Relaxed structures from a DFT study of the reaction Ga-O + HF → Ga-F + H-O of one molecule with one Ga-O bond in amorphous InGaZnO4

They can include metastable forms, forms that only their symmetry keeps from distorting, and reference structures, such as a clean host or a free molecule. Many lattices were held, and may come from another functional. Learned potentials proposed many of the starting structures, and made any amorphous part.

A cell of the film with the gas or its products, at a minimum along the reaction's path (1 F, 15 Ga, 1 H, 15 In, 60 O and 15 Zn atoms), relaxed in r2SCAN+rVV10:
107
Lattice="10.7623 0.0658 0.0979 0.0632 10.8061 0.1781 0.0955 0.1814 10.9394" pbc="T T T"
In 1.698 4.614 0.126
In 6.728 4.213 0.229
O 3.023 10.761 0.295
Ga 6.17 9.392 0.421
O 7.685 8.402 0.454
O 8.461 0.443 0.6
O 3.067 2.538 0.713
O 5.793 2.22 0.892
O 0.134 8.913 0.906
O 0.317 6.211 1.079
Ga 4.206 0.992 1.17
Ga 9.566 5.186 1.167
In 3.806 6.91 1.196
O 10.544 3.59 1.336
O 0.101 0.834 1.719
O 5.467 10.442 1.721
O 2.866 5.058 1.79
O 5.744 6.225 1.883
In 1.7 10.143 1.928
Zn 7.33 7.316 1.994
O 7.698 3.805 2.259
O 2.629 8.248 2.353
Ga 6.518 2.398 2.606
Zn 3.317 3.137 2.557
O 8.895 6.235 2.621
O 3.182 0.967 2.767
Zn 10.554 7.58 2.758
In 8.963 10.691 2.769
In 0.044 2.431 3.14
O 7.402 8.952 3.191
O 7.13 0.927 3.501
O 5.083 3.239 3.47
Zn 1.927 5.323 3.517
Zn 5.229 5.361 3.457
Zn 5.912 10.118 3.552
O 1.812 3.346 3.844
Ga 8.309 4.906 3.779
O 9.864 9.086 3.86
O 0.858 6.743 4.181
O 9.762 0.989 4.337
Zn 2.525 8.095 4.3
O 1.544 10.03 4.254
Ga 3.05 0.159 4.411
O 9.733 3.95 4.395
O 3.63 5.753 4.365
O 4.454 9.732 4.637
O 6.767 5.106 4.765
Ga 8.056 8.555 4.892
Zn 5.787 3.501 5.311
O 8.799 6.863 5.335
Ga 10.618 10.143 5.345
Zn 8.019 1.061 5.371
Zn 2.711 3.09 5.548
O 6.373 8.019 5.708
Ga 10.594 6.873 5.823
O 3.11 1.131 5.938
O 8.509 9.972 6.042
O 3.207 8.001 6.113
Zn 10.225 3.758 6.218
Zn 3.831 6.068 6.176
O 6.956 2.361 6.282
Ga 4.878 8.967 6.343
O 0.196 8.464 6.401
O 4.302 3.497 6.552
In 7.138 6.265 6.586
O 10.754 0.232 6.836
O 1.277 3.091 6.866
O 5.864 10.485 6.929
O 10.623 5.531 7.083
In 5.061 1.51 7.289
H 9.715 1.681 7.425
O 9.474 2.626 7.535
O 5.267 6.01 7.506
In 1.632 1.006 7.578
O 2.604 5.729 7.693
O 7.974 4.87 7.886
In 7.527 9.787 8.042
Ga 7.712 3.029 8.105
Ga 1.265 4.497 8.104
In 2.498 7.747 8.183
Ga 10.77 9.405 8.168
F 7.758 1.068 8.327
O 4.479 8.621 8.281
O 7.619 7.607 8.366
In 4.451 4.367 8.577
O 3.472 1.116 8.662
O 1.782 9.645 8.669
O 5.895 2.825 8.796
In 9.349 6.084 8.953
O 9.311 9.909 9.108
O 10.841 7.632 9.182
In 5.767 7.221 9.294
O 2.614 3.713 9.366
O 0.797 1.547 9.592
O 0.191 4.732 9.614
Zn 4.03 10.059 9.607
O 6.124 10.584 9.822
Ga 2.529 1.872 10.14
O 8.177 2.999 10.137
Zn 6.938 1.407 10.336
O 5.261 5.414 10.262
O 2.521 6.977 10.382
O 8.408 5.77 10.849
Ga 0.857 7.718 10.767
In 9.989 2.158 10.904
O 4.931 8.379 10.87
Zn 9.312 9.684 10.97

A cell of the film after the reaction (1 F, 15 Ga, 1 H, 15 In, 60 O and 15 Zn atoms), relaxed in r2SCAN+rVV10:
107
Lattice="10.7623 0.0658 0.0979 0.0632 10.8061 0.1781 0.0955 0.1814 10.9394" pbc="T T T"
In 1.526 4.675 0.175
O 3.05 10.755 0.307
O 7.624 8.299 0.469
Ga 6.126 9.321 0.453
O 8.54 0.369 0.621
O 3.394 2.528 0.651
O 6.06 2.177 0.827
O 0.077 8.911 0.931
O 0.102 6.17 1.034
Ga 4.292 0.953 1.173
In 3.701 6.937 1.192
O 10.542 3.578 1.302
Ga 9.313 5.064 1.259
O 0.138 0.848 1.721
O 2.771 5.064 1.814
O 5.533 10.433 1.751
In 1.703 10.16 1.911
Zn 7.231 7.375 2.121
O 5.497 6.615 2.211
O 7.925 3.875 2.337
O 2.524 8.258 2.37
Ga 6.676 2.516 2.55
Zn 3.329 3.129 2.522
O 8.808 6.32 2.647
O 3.207 0.965 2.737
Zn 10.503 7.553 2.747
In 8.976 10.687 2.808
In 10.769 2.537 3.234
O 7.426 9.05 3.245
O 5.16 3.266 3.355
O 7.192 1.026 3.503
Zn 5.142 5.349 3.488
Zn 1.878 5.265 3.578
Zn 5.96 10.258 3.625
O 1.809 3.267 3.804
Ga 8.347 5.018 3.903
O 9.892 9.075 3.904
O 0.869 6.751 4.184
O 9.799 1 4.322
Zn 2.404 8.197 4.316
O 1.554 10.08 4.288
Ga 3.066 0.222 4.406
O 9.85 4.102 4.394
O 3.569 5.194 4.591
O 4.467 9.781 4.639
O 6.735 5.112 4.795
Ga 8.081 8.584 4.924
Zn 5.649 3.528 5.274
O 8.801 6.853 5.34
Zn 8.104 1.188 5.421
Ga 10.629 10.171 5.362
Zn 2.729 3.203 5.547
Ga 10.604 6.898 5.828
O 6.413 8.045 5.763
O 3.12 1.19 5.931
O 3.22 7.958 6.053
O 8.533 10.016 6.058
O 6.813 2.386 6.248
Zn 10.29 3.818 6.229
Zn 3.839 6.091 6.193
Ga 4.871 8.975 6.324
O 0.21 8.486 6.423
In 7.133 6.244 6.606
O 4.291 3.462 6.681
O 10.8 0.252 6.861
O 1.284 3.108 6.908
O 9.298 2.366 6.952
O 5.827 10.472 6.963
H 9.839 1.543 7.136
O 10.674 5.569 7.09
In 5.101 1.535 7.319
O 5.279 6.023 7.529
In 1.709 1.015 7.582
O 2.622 5.752 7.747
O 8.088 4.803 7.796
Ga 7.771 2.966 7.963
In 7.511 9.741 8.006
Ga 1.276 4.517 8.134
F 7.586 1.048 8.215
In 2.472 7.766 8.194
Ga 10.752 9.443 8.193
O 4.45 8.604 8.261
O 7.631 7.564 8.392
In 4.375 4.43 8.612
O 3.549 1.134 8.691
O 1.785 9.663 8.664
O 5.984 3.024 8.872
In 9.333 6.072 8.975
O 9.276 9.975 9.115
O 10.772 7.673 9.191
In 5.758 7.235 9.322
O 2.57 3.76 9.465
O 0.898 1.541 9.588
O 0.138 4.725 9.574
Zn 4.037 10.05 9.609
O 6.173 10.51 9.845
O 8.384 2.801 9.918
Ga 2.619 1.906 10.168
Zn 7.15 1.223 10.347
O 5.212 5.467 10.324
O 2.415 6.988 10.415
In 6.787 4.114 10.666
O 8.284 5.59 10.789
Ga 0.746 7.703 10.795
In 10.094 2.067 10.925
O 4.839 8.397 10.851
Zn 9.247 9.581 10.966

A cell of the film after the gas was taken out (15 Ga, 15 In, 60 O and 15 Zn atoms), relaxed in r2SCAN+rVV10:
105
Lattice="10.7623 0.0658 0.0979 0.0632 10.8061 0.1781 0.0955 0.1814 10.9394" pbc="T T T"
In 1.728 4.637 0.096
In 9.826 2.115 0.261
O 2.945 10.754 0.314
In 6.632 4.349 0.367
O 7.731 8.476 0.374
O 3.064 2.533 0.578
O 8.52 0.477 0.692
O 5.816 2.306 0.898
O 0.378 6.329 1.047
O 0.166 8.987 0.962
Ga 4.19 1.021 1.055
In 3.844 6.858 1.098
Ga 9.64 5.329 1.155
O 10.555 3.71 1.471
O 5.572 10.538 1.533
O 2.911 4.988 1.778
O 5.846 6.184 1.76
O 0.096 0.934 1.889
Zn 7.414 7.39 1.921
In 1.713 10.192 1.96
O 2.683 8.245 2.229
O 7.717 3.778 2.26
Zn 3.279 3.076 2.53
Ga 6.531 2.389 2.64
O 8.907 6.271 2.64
O 3.278 0.999 2.703
Zn 10.723 7.633 2.737
In 9.077 10.718 2.862
O 7.581 9.008 3.174
In 0.047 2.522 3.325
O 5.079 3.276 3.415
Zn 5.308 5.344 3.386
Zn 6.04 10.157 3.385
O 7.231 0.961 3.546
Zn 2.023 5.288 3.525
Ga 8.29 4.898 3.735
O 1.858 3.347 3.944
O 10.02 9.099 3.984
Zn 2.84 7.996 4.125
O 3.731 6.022 4.165
O 0.919 6.696 4.172
O 1.703 10.069 4.214
Ga 3.228 0.184 4.363
O 9.875 1.005 4.527
O 9.627 3.954 4.527
O 4.605 9.715 4.492
O 6.757 5.032 4.762
Ga 8.211 8.588 4.909
Zn 5.581 3.404 5.307
O 8.888 6.889 5.387
Ga 10.845 10.199 5.356
Zn 8.112 1.131 5.556
O 6.504 8.017 5.606
O 3.508 1.251 5.766
Zn 2.475 2.87 5.794
Ga 10.685 6.803 5.817
Zn 3.851 5.869 6.047
O 3.412 7.963 5.95
Ga 5.018 8.963 6.222
O 8.732 9.937 6.156
O 6.703 2.273 6.334
O 4.076 3.809 6.442
Zn 9.745 3.877 6.444
In 7.148 6.255 6.511
O 0.56 8.168 6.674
O 0.906 3.065 6.94
O 6.048 10.409 6.883
O 0.706 10.62 6.949
O 10.545 5.551 7.171
In 4.973 1.293 7.34
O 9.008 2.2 7.279
O 5.287 6.02 7.455
O 2.541 5.736 7.575
O 8.068 4.782 7.721
In 2.508 7.769 7.824
In 10.763 1.425 7.989
In 7.677 9.751 8.043
Ga 7.531 3.035 8.117
Ga 1.199 4.551 8.086
O 4.416 8.707 8.184
Ga 10.852 9.271 8.277
O 7.588 7.603 8.351
In 4.402 4.364 8.517
O 3.434 0.939 8.666
O 5.792 2.757 8.779
In 9.267 6.1 8.993
O 9.516 10.391 9.004
In 5.649 7.266 9.174
O 1.708 9.131 9.241
O 2.549 3.693 9.251
O 10.333 7.825 9.503
O 0.159 4.771 9.644
Zn 3.59 9.91 9.607
O 6.581 10.719 9.656
O 0.654 1.613 9.814
Ga 2.507 1.853 9.968
O 8.181 2.985 10.047
O 5.228 5.439 10.183
O 2.556 6.81 10.361
Zn 7.03 1.465 10.512
Ga 0.993 7.857 10.672
O 4.92 8.468 10.772
O 8.387 5.734 10.881
Zn 9.391 9.732 10.898
Ga 6.307 9.636 11.147

A cell of the film with the gas or its products, at a minimum along the reaction's path (1 F, 15 Ga, 1 H, 15 In, 60 O and 15 Zn atoms), relaxed in r2SCAN+rVV10:
107
Lattice="11.1948 -0.2622 -0.1347 -0.2633 10.8024 -0.077 -0.1299 -0.0784 10.6733" pbc="T T T"
O 1.1 3.908 -0.022
O 5.095 0.688 0.112
O -0.087 10.023 0.06
O 10.166 1.809 0.177
O 9.52 7.609 0.211
O 7.85 10.165 0.179
O 7.174 2.778 0.304
O 3.871 3.136 0.262
O 3.743 6.357 0.335
Ga 0.136 7.403 0.632
Ga 3.164 8.113 0.561
Zn 8.36 1.249 0.723
Ga 9.477 9.398 0.675
Zn 2.655 4.774 0.79
Ga 5.508 6.108 0.78
Zn 6.31 9.044 0.755
Zn 0.455 1.021 0.965
In 10.493 3.884 1.04
Zn 8.304 6.379 1.011
In 3.447 1.213 1.342
O 4.535 8.917 1.503
O 1.638 8.04 1.564
O 5.588 4.608 1.772
O 6.597 7.332 1.791
O 8.573 4.704 1.93
O -0.097 6.095 1.94
Ga 7.16 3.496 2.068
O 9.68 9.989 2.427
O 8.434 1.875 2.574
O 2.851 10.561 2.718
O 0.892 1.299 2.836
O 2.489 4.784 2.77
O 10.945 3.355 2.998
Zn 10.196 1.301 3.199
O 3.354 2.378 3.209
O 8.89 7.184 3.156
Ga 4.037 9.217 3.242
In 1.544 6.715 3.273
O 6.096 2.716 3.421
Ga 1.536 3.142 3.433
Zn 9.876 5.273 3.546
Zn 1.084 10.343 3.543
In 4.576 4.223 3.575
Ga 7.079 6.958 3.563
Ga 9.736 8.717 3.774
O 3.349 7.702 4.042
O 0.387 8.631 4.12
O 6.209 5.551 4.342
O 4.918 10.483 4.299
Ga 3.904 1.043 4.435
In 7.759 2.212 4.583
O 6.187 8.139 4.812
O 8.87 4.143 4.867
O 0.422 5.966 4.902
O 9.893 1.487 5.151
O 2.361 0.136 5.295
O 1.276 3.109 5.308
O 3.653 4.857 5.376
O 9.287 9.495 5.378
F 8.308 6.928 5.519
Zn 10.469 3.292 5.581
H 6.751 7.833 5.569
In 4.249 6.91 5.821
Zn 0.46 7.715 5.937
O 7.558 0.63 5.965
O 4.146 1.985 6
In 7.409 5.098 6.082
In 5.942 9.915 6.091
O 6.632 3.147 6.234
In 1.672 4.904 6.402
Ga 9.447 0.418 6.616
Ga 2.61 9.811 6.594
In 2.126 1.806 6.752
O 4.199 8.923 6.791
O 2.313 6.805 6.865
Ga 8.971 8.415 6.867
In 4.686 3.805 7
O 10.288 7.22 7.144
O 5.47 5.851 7.172
O 7.143 8.43 7.28
O 1.067 9.137 7.301
Ga 6.99 1.827 7.534
O -0.151 4.32 7.479
O 0.381 1.359 7.913
O 8.812 1.889 7.851
O 2.731 3.575 7.886
O 8.044 5.508 7.992
O 9.228 9.973 7.982
O 3.045 0.288 8.064
O 6.251 0.207 8.157
In 10.099 5.66 8.425
Zn 6.452 6.938 8.525
Zn 1.761 7.575 8.508
O 5.889 3.021 8.668
In 10.49 2.563 8.896
Zn 7.409 9.781 8.854
In 0.772 10.446 8.965
In 4.335 10.069 9.068
Zn 7.495 4.223 9.463
Zn 2.271 2.806 9.599
O 5.751 8.571 9.575
O 0.539 6.702 9.675
O 2.64 8.904 9.674
O 9.457 4.23 9.85
O 6.703 5.865 10.21
Ga 5.346 2.376 10.314
O 1.895 1.064 10.476

A cell of the film after the reaction (1 F, 15 Ga, 1 H, 15 In, 60 O and 15 Zn atoms), relaxed in r2SCAN+rVV10:
107
Lattice="11.1948 -0.2622 -0.1347 -0.2633 10.8024 -0.077 -0.1299 -0.0784 10.6733" pbc="T T T"
O 1.102 3.908 0.02
O 5.084 0.674 0.142
O -0.102 10.022 0.05
O 10.151 1.804 0.191
O 9.533 7.573 0.192
O 7.85 10.144 0.166
O 7.161 2.758 0.334
O 3.871 3.13 0.307
O 3.748 6.36 0.378
Ga 0.147 7.361 0.617
Ga 3.19 8.124 0.617
Zn 8.348 1.226 0.738
Ga 9.472 9.362 0.659
Zn 2.655 4.779 0.823
Ga 5.523 6.103 0.794
Zn 6.339 8.991 0.751
Zn 0.441 1.007 0.965
In 10.488 3.868 1.042
Zn 8.321 6.324 0.979
In 3.438 1.198 1.38
O 4.583 8.901 1.545
O 1.627 8.037 1.559
O 6.686 7.286 1.743
O 5.605 4.633 1.83
O 8.588 4.669 1.931
O -0.065 6.063 1.929
Ga 7.159 3.487 2.086
O 9.64 9.958 2.415
O 8.383 1.822 2.608
O 2.889 10.528 2.735
O 0.876 1.272 2.843
O 2.478 4.787 2.801
O 10.917 3.33 3.017
Zn 10.172 1.277 3.209
O 3.332 2.381 3.24
O 8.97 7.136 3.15
In 1.557 6.733 3.283
Ga 4.151 9.231 3.303
O 6.101 2.817 3.495
Ga 1.511 3.132 3.461
Zn 9.886 5.278 3.548
Zn 1.123 10.324 3.538
In 4.537 4.264 3.589
Ga 7.138 7.063 3.581
H 6.888 9.498 3.671
Ga 9.784 8.689 3.76
O 3.381 7.715 4.062
O 0.426 8.617 4.125
O 6.464 8.742 4.112
O 4.864 10.566 4.408
Ga 3.846 1.073 4.497
O 5.976 5.906 4.451
In 7.743 2.225 4.625
O 8.797 4.201 4.869
O 0.431 5.946 4.898
O 9.848 1.508 5.162
O 2.317 0.131 5.325
O 1.232 3.076 5.331
O 9.293 9.498 5.341
O 3.612 4.785 5.41
F 8.113 7.016 5.433
Zn 10.416 3.321 5.568
In 4.217 6.816 5.825
O 7.529 0.601 5.964
Zn 0.464 7.691 5.953
O 4.091 1.986 6.071
In 7.314 5.16 6.076
In 5.992 9.791 6.082
O 6.614 3.164 6.261
In 1.636 4.863 6.424
Ga 9.42 0.4 6.614
Ga 2.623 9.768 6.577
O 4.206 8.84 6.707
In 2.081 1.78 6.795
Ga 8.901 8.391 6.798
O 2.297 6.753 6.883
O 10.196 7.161 7.028
In 4.648 3.77 7.059
O 5.407 5.798 7.24
O 7.093 8.398 7.283
O 1.085 9.082 7.319
Ga 6.952 1.787 7.525
O -0.196 4.3 7.48
O 8.775 1.853 7.863
O 2.683 3.554 7.932
O 9.187 9.925 7.943
O 0.355 1.319 7.952
O 8.017 5.513 7.974
O 3.047 0.228 8.064
O 6.232 0.162 8.15
In 10.068 5.667 8.403
Zn 6.414 6.915 8.541
Zn 1.825 7.54 8.534
O 5.878 2.975 8.69
Zn 7.398 9.756 8.845
In 10.451 2.544 8.893
In 0.805 10.407 8.98
In 4.34 10.067 9.098
Zn 7.482 4.191 9.43
Zn 2.252 2.798 9.648
O 0.517 6.704 9.634
O 5.731 8.54 9.585
O 2.658 8.882 9.707
O 9.444 4.224 9.839
O 6.681 5.806 10.196
Ga 5.336 2.359 10.345
O 1.901 1.044 10.496
